Relaxed crystal structures

Ti2Ge2N5 (P-3m1), relaxed in r2SCAN:
{"group": "P-3m1", "cell": {"a": 3.035, "c": 12.446}, "sites": [["N", "1a", 0, 0, 0], ["Ti", "2d", "1/3", "2/3", 0.0991], ["N", "2d", "2/3", "1/3", 0.1854], ["Ge", "2d", "2/3", "1/3", 0.3349], ["N", "2d", "1/3", "2/3", 0.3823]]}

ZnGa5Ge2N8 (P-42m), relaxed in r2SCAN:
{"group": "P-42m", "cell": {"a": 4.539, "c": 8.965}, "sites": [["Zn", "1a", 0, 0, 0], ["Ga", "1b", 0.5, 0.5, 0.5], ["Ge", "1c", 0, 0, 0.5], ["Ge", "1d", 0.5, 0.5, 0], ["Ga", "4m", 0, 0.5, 0.2471], ["N", "4n", 0.2649, 0.2649, 0.125], ["N", "4n", 0.2415, 0.2415, 0.6228]]}

FeBe4Ge (F-43m), relaxed in r2SCAN:
{"group": "F-43m", "cell": {"a": 5.934}, "sites": [["Ge", "4a", 0, 0, 0], ["Fe", "4c", 0.25, 0.25, 0.25], ["Be", "16e", 0.6239, 0.6239, 0.6239]]}

GeB5As4 (I-4), relaxed in r2SCAN:
{"group": "I-4", "cell": {"a": 7.566, "c": 4.789}, "sites": [["Ge", "2a", 0, 0, 0], ["As", "8g", 0.2, 0.3993, -0.001], ["B", "2c", 0, 0.5, 0.25], ["B", "8g", 0.2007, 0.8994, 0.2529]]}

Na3Be3GeAs2 (P-62m), relaxed in r2SCAN:
{"group": "P-62m", "cell": {"a": 6.669, "c": 4.439}, "sites": [["Ge", "1a", 0, 0, 0], ["As", "2c", "1/3", "2/3", 0], ["Be", "3f", 0.3374, 0, 0], ["Na", "3g", 0.6617, 0, 0.5]]}

TiBeGe (P63/mmc), relaxed in PBEsol:
{"group": "P6_3/mmc", "cell": {"a": 3.708, "c": 6.557}, "sites": [["Ti", "2a", 0, 0, 0], ["Be", "2c", "1/3", "2/3", 0.25], ["Ge", "2d", "1/3", "2/3", 0.75]]}

Be2Ge (Fm-3m), relaxed in r2SCAN:
{"group": "Fm-3m", "cell": {"a": 5.357}, "sites": [["Ge", "4a", 0, 0, 0], ["Be", "8c", 0.25, 0.25, 0.25]]}

Mo3GeSi5 (Fmm2), relaxed in PBEsol:
{"group": "Fmm2", "cell": {"a": 4.539, "b": 13.616, "c": 7.877}, "sites": [["Mo", "4a", 0, 0, 0], ["Mo", "8c", 0, 0.3324, 0.0023], ["Ge", "4a", 0, 0, 0.3339], ["Si", "4a", 0, 0, 0.6647], ["Si", "8c", 0, 0.3336, 0.3367], ["Si", "8c", 0, 0.3312, 0.6645]]}

Sc7Ge2N10 (P-3m1), relaxed in r2SCAN:
{"group": "P-3m1", "cell": {"a": 3.166, "c": 25.239}, "sites": [["Sc", "1a", 0, 0, 0], ["N", "2d", "1/3", "2/3", 0.0514], ["Sc", "2d", "2/3", "1/3", 0.1034], ["N", "2c", 0, 0, 0.1539], ["Sc", "2d", "1/3", "2/3", 0.2072], ["N", "2d", "2/3", "1/3", 0.2561], ["Sc", "2c", 0, 0, 0.3123], ["N", "2d", "1/3", "2/3", 0.3551], ["Ge", "2d", "1/3", "2/3", 0.4278], ["N", "2d", "2/3", "1/3", 0.45]]}

Sc3Ti4Ge2N10 (P-3m1), relaxed in r2SCAN:
{"group": "P-3m1", "cell": {"a": 3.062, "c": 25.083}, "sites": [["Sc", "1a", 0, 0, 0], ["N", "2d", "1/3", "2/3", 0.0531], ["Ti", "2d", "2/3", "1/3", 0.1008], ["N", "2c", 0, 0, 0.1482], ["Sc", "2d", "1/3", "2/3", 0.2013], ["N", "2d", "2/3", "1/3", 0.2547], ["Ti", "2c", 0, 0, 0.3032], ["N", "2d", "1/3", "2/3", 0.3454], ["Ge", "2d", "1/3", "2/3", 0.4195], ["N", "2d", "2/3", "1/3", 0.4423]]}

ScTi2Ge2N6 (R-3m), relaxed in PBEsol:
{"group": "R-3m", "cell": {"a": 3.045, "c": 44.874}, "sites": [["Sc", "3a", 0, 0, 0], ["N", "6c", 0, 0, 0.3037], ["Ti", "6c", 0, 0, 0.3896], ["N", "6c", 0, 0, 0.08], ["Ge", "6c", 0, 0, 0.1215], ["N", "6c", 0, 0, 0.1986]]}

Sc2AlTi4Ge2N10 (P-3m1), relaxed in r2SCAN:
{"group": "P-3m1", "cell": {"a": 3.031, "c": 24.945}, "sites": [["Al", "1a", 0, 0, 0], ["N", "2d", "1/3", "2/3", 0.0449], ["Ti", "2d", "2/3", "1/3", 0.0972], ["N", "2c", 0, 0, 0.1435], ["Sc", "2d", "1/3", "2/3", 0.1976], ["N", "2d", "2/3", "1/3", 0.2517], ["Ti", "2c", 0, 0, 0.3004], ["N", "2d", "1/3", "2/3", 0.3434], ["Ge", "2d", "1/3", "2/3", 0.4178], ["N", "2d", "2/3", "1/3", 0.4413]]}

Sc3Ti4Ge2N10 (R-3m), relaxed in r2SCAN:
{"group": "R-3m", "cell": {"a": 3.062, "c": 75.29}, "sites": [["Sc", "3a", 0, 0, 0], ["N", "6c", 0, 0, 0.3156], ["Ti", "6c", 0, 0, 0.3669], ["N", "6c", 0, 0, 0.0494], ["Sc", "6c", 0, 0, 0.2663], ["N", "6c", 0, 0, 0.4182], ["Ti", "6c", 0, 0, 0.101], ["N", "6c", 0, 0, 0.2183], ["Ge", "6c", 0, 0, 0.1936], ["N", "6c", 0, 0, 0.1474]]}

Sc3Ti4Ge2N10 (P-1), relaxed in r2SCAN:
{"group": "P-1", "cell": {"a": 5.375, "b": 5.315, "c": 8.028, "alpha": 109.64, "beta": 101.63, "gamma": 98.14}, "sites": [["Ti", "2i", 0.4897, 0.8303, 0.1065], ["Ge", "2i", -0.0485, 0.5634, 0.1739], ["Ti", "2i", 0.4788, 0.4034, 0.2935], ["Sc", "2i", -0.0007, 0.1978, 0.3863], ["Sc", "1f", 0.5, 0, 0.5], ["N", "2i", 0.2556, 0.4527, 0.0624], ["N", "2i", 0.7249, 0.2167, 0.1481], ["N", "2i", 0.2857, 0.0278, 0.2547], ["N", "2i", 0.7476, 0.7876, 0.3328], ["N", "2i", 0.2592, 0.5944, 0.4535]]}
